Relaxed structures: Cmcm CaAg(010) on R-3c RhF3(01-12)

4 cells of CaAg(010) on 3 of RhF3(01-12), with [001] along [2-1-10]; the film is strained by +3.0% and +0.0% in the plane and −1.4% along its normal. The learned potential PET-MAD placed the film on the substrate, for up to three pairs of terminations. DFT then relaxed up to 6 Å on each side of the interface, with the rest of the substrate held and the rest of the film rigid, and the same atoms of each slab alone.

The interface (24 Ag, 24 Ca, 126 F and 42 Rh atoms), relaxed in r2SCAN+rVV10:
216
Lattice="4.8371 0 0 0 15.9243 0 0 0 53.76" pbc="T T F"
F 3.963 2.93 6.758
F 3.963 8.238 6.758
F 3.963 13.546 6.758
F 0.718 1.021 7.787
F 1.485 3.679 7.797
F 0.718 6.329 7.787
F 1.485 8.987 7.797
F 0.718 11.637 7.787
F 1.485 14.295 7.797
Rh 4.74 2.705 8.45
Rh 4.74 8.013 8.45
Rh 4.74 13.321 8.45
Rh 2.314 0.04 8.453
Rh 2.314 5.348 8.453
Rh 2.314 10.656 8.453
F 3.14 1.742 9.072
F 3.956 4.407 9.059
F 3.14 7.05 9.072
F 3.956 9.715 9.059
F 3.14 12.358 9.072
F 3.956 15.023 9.059
F 0.8 2.485 10.256
F 1.562 5.141 10.257
F 0.8 7.793 10.256
F 1.562 10.45 10.257
F 0.8 13.101 10.256
F 1.562 15.758 10.257
F 4.045 0.551 11.421
F 3.219 3.203 11.425
F 4.045 5.859 11.421
F 3.219 8.511 11.425
F 4.045 11.167 11.421
F 3.219 13.819 11.425
Rh 0.004 2.254 12.038
Rh 2.422 4.909 12.032
Rh 0.004 7.562 12.038
Rh 2.422 10.217 12.032
Rh 0.004 12.87 12.038
Rh 2.422 15.525 12.032
F 1.627 1.304 12.651
F 0.791 3.958 12.651
F 1.627 6.612 12.651
F 0.791 9.266 12.651
F 1.627 11.92 12.651
F 0.791 14.574 12.651
F 4.001 2.025 13.817
F 3.254 4.679 13.817
F 4.001 7.333 13.817
F 3.254 9.988 13.817
F 4.001 12.642 13.817
F 3.254 15.296 13.817
F 0.791 0.093 14.983
F 1.627 2.747 14.983
F 0.791 5.401 14.983
F 1.627 8.055 14.983
F 0.791 10.709 14.983
F 1.627 13.363 14.983
Rh 0 1.8 15.598
Rh 2.419 4.454 15.598
Rh 0 7.109 15.598
Rh 2.419 9.762 15.598
Rh 0 12.416 15.598
Rh 2.419 15.071 15.598
F 3.21 0.854 16.214
F 4.046 3.508 16.214
F 3.21 6.162 16.214
F 4.046 8.816 16.214
F 3.21 11.47 16.214
F 4.046 14.124 16.214
F 0.836 1.575 17.38
F 1.583 4.229 17.38
F 0.836 6.883 17.38
F 1.583 9.537 17.38
F 0.836 12.191 17.38
F 1.583 14.845 17.38
F 3.21 2.296 18.545
F 4.046 4.951 18.545
F 3.21 7.605 18.545
F 4.046 10.259 18.545
F 3.21 12.913 18.545
F 4.046 15.567 18.545
Rh 0 1.35 19.161
Rh 2.419 4.004 19.161
Rh 0 6.658 19.161
Rh 2.419 9.312 19.161
Rh 0 11.966 19.161
Rh 2.419 14.62 19.161
F 1.627 0.404 19.776
F 0.791 3.058 19.776
F 1.627 5.712 19.776
F 0.791 8.366 19.776
F 1.627 11.02 19.776
F 0.791 13.674 19.776
F 4.001 1.125 20.942
F 3.254 3.779 20.942
F 4.001 6.433 20.942
F 3.254 9.087 20.942
F 4.001 11.741 20.942
F 3.254 14.395 20.942
F 1.627 1.846 22.108
F 0.791 4.5 22.108
F 1.627 7.154 22.108
F 0.791 9.809 22.108
F 1.627 12.463 22.108
F 0.791 15.117 22.108
Rh 0 0.9 22.723
Rh 2.419 3.554 22.723
Rh 0 6.208 22.723
Rh 2.419 8.862 22.723
Rh 0 11.516 22.723
Rh 2.419 14.17 22.723
F 4.046 2.608 23.339
F 3.21 5.262 23.339
F 4.046 7.916 23.339
F 3.21 10.57 23.339
F 4.046 13.224 23.339
F 3.21 15.878 23.339
F 0.836 0.675 24.504
F 1.583 3.329 24.504
F 0.836 5.983 24.504
F 1.583 8.637 24.504
F 0.836 11.291 24.504
F 1.583 13.945 24.504
F 3.21 1.396 25.67
F 4.046 4.05 25.67
F 3.21 6.704 25.67
F 4.046 9.358 25.67
F 3.21 12.012 25.67
F 4.046 14.667 25.67
Rh 0.01 0.452 26.292
Rh 2.423 3.096 26.313
Rh 4.832 5.744 26.284
Rh 2.428 8.409 26.275
Rh 0.003 11.066 26.286
Rh 2.439 13.72 26.283
F 0.806 2.142 26.942
F 1.584 4.774 26.947
F 0.812 7.443 26.905
F 1.608 10.1 26.932
F 0.843 12.738 26.937
F 1.635 15.426 26.92
F 3.931 5.416 28.037
F 3.203 8.188 28.013
F 3.272 13.515 28.011
F 4.087 0.265 28.127
F 3.12 2.884 28.119
F 3.977 10.899 28.077
F 1.42 6.16 29.233
F 0.485 8.794 29.228
F 0.809 14.131 29.226
F 1.753 0.882 29.442
F 1.593 11.411 29.574
F 0.579 3.438 29.77
Rh 4.643 5.301 29.871
Rh 4.673 10.511 29.872
Rh 0.125 15.841 29.858
Rh 2.062 7.873 29.951
Rh 2.344 13.215 30.019
Rh 2.314 2.558 30.296
F 3.782 7.013 30.447
F 3.252 14.942 30.458
F 3.013 9.532 30.623
F 3.987 12.233 30.747
F 4.013 1.486 30.904
F 3.047 4.385 30.854
F 0.465 5.444 31.827
F 0.373 10.086 31.831
F 0.876 15.523 31.761
Ca 2.328 11.189 31.925
Ca 4.659 3.325 32.077
Ca 0.095 7.781 32.122
Ca 3.614 15.524 32.496
Ag 2.041 1.932 33.485
Ag 2.276 5.817 33.669
Ag 1.654 13.526 33.684
Ag 2.384 8.804 33.844
Ag 4.447 1.676 35.026
Ag 4.17 13.558 35.138
Ag 4.618 5.562 35.167
Ag 4.71 9.268 35.233
Ca 2.125 3.603 35.94
Ca 2.068 11.393 35.884
Ca 1.931 15.601 35.933
Ca 2.17 7.351 36.216
Ca 4.52 1.525 38.385
Ca 4.52 5.506 38.385
Ca 4.52 9.487 38.385
Ca 4.52 13.468 38.385
Ag 2.101 3.518 39.15
Ag 2.101 7.499 39.15
Ag 2.101 11.48 39.15
Ag 2.101 15.461 39.15
Ag 4.519 3.515 40.763
Ag 4.519 7.496 40.763
Ag 4.519 11.477 40.763
Ag 4.519 15.458 40.763
Ca 2.1 1.524 41.527
Ca 2.1 5.505 41.527
Ca 2.1 9.486 41.527
Ca 2.1 13.467 41.527
Ca 4.521 3.514 43.916
Ca 4.521 7.495 43.916
Ca 4.521 11.476 43.916
Ca 4.521 15.457 43.916
Ag 2.106 1.528 44.665
Ag 2.106 5.51 44.665
Ag 2.106 9.491 44.665
Ag 2.106 13.472 44.665
Ag 4.526 1.526 46.249
Ag 4.526 5.507 46.249
Ag 4.526 9.488 46.249
Ag 4.526 13.469 46.249
Ca 2.106 3.517 47.001
Ca 2.106 7.498 47.001
Ca 2.106 11.479 47.001
Ca 2.106 15.46 47.001

The strained slab of Cmcm CaAg(010) alone (24 Ag and 24 Ca atoms), relaxed in r2SCAN+rVV10:
48
Lattice="4.8371 0 0 0 15.9243 0 0 0 28" pbc="T T F"
Ca 4.506 3.505 6.955
Ca 4.506 7.486 6.955
Ca 4.506 11.467 6.955
Ca 4.506 15.448 6.955
Ag 2.087 1.515 7.706
Ag 2.087 5.496 7.706
Ag 2.087 9.477 7.706
Ag 2.087 13.458 7.706
Ag 4.505 1.517 9.291
Ag 4.505 5.498 9.291
Ag 4.505 9.479 9.291
Ag 4.505 13.46 9.291
Ca 2.086 3.503 10.04
Ca 2.086 7.484 10.04
Ca 2.086 11.465 10.04
Ca 2.086 15.446 10.04
Ca 4.504 1.512 12.429
Ca 4.504 5.493 12.429
Ca 4.504 9.474 12.429
Ca 4.504 13.455 12.429
Ag 2.085 3.505 13.194
Ag 2.085 7.486 13.194
Ag 2.085 11.467 13.194
Ag 2.085 15.448 13.194
Ag 4.503 3.502 14.806
Ag 4.503 7.483 14.806
Ag 4.503 11.464 14.806
Ag 4.503 15.445 14.806
Ca 2.084 1.511 15.571
Ca 2.084 5.492 15.571
Ca 2.084 9.473 15.571
Ca 2.084 13.454 15.571
Ca 4.505 3.501 17.96
Ca 4.505 7.482 17.96
Ca 4.505 11.463 17.96
Ca 4.505 15.444 17.96
Ag 2.09 1.516 18.709
Ag 2.09 5.497 18.709
Ag 2.09 9.478 18.709
Ag 2.09 13.459 18.709
Ag 4.51 1.513 20.293
Ag 4.51 5.494 20.293
Ag 4.51 9.475 20.293
Ag 4.51 13.456 20.293
Ca 2.09 3.504 21.045
Ca 2.09 7.485 21.045
Ca 2.09 11.466 21.045
Ca 2.09 15.447 21.045
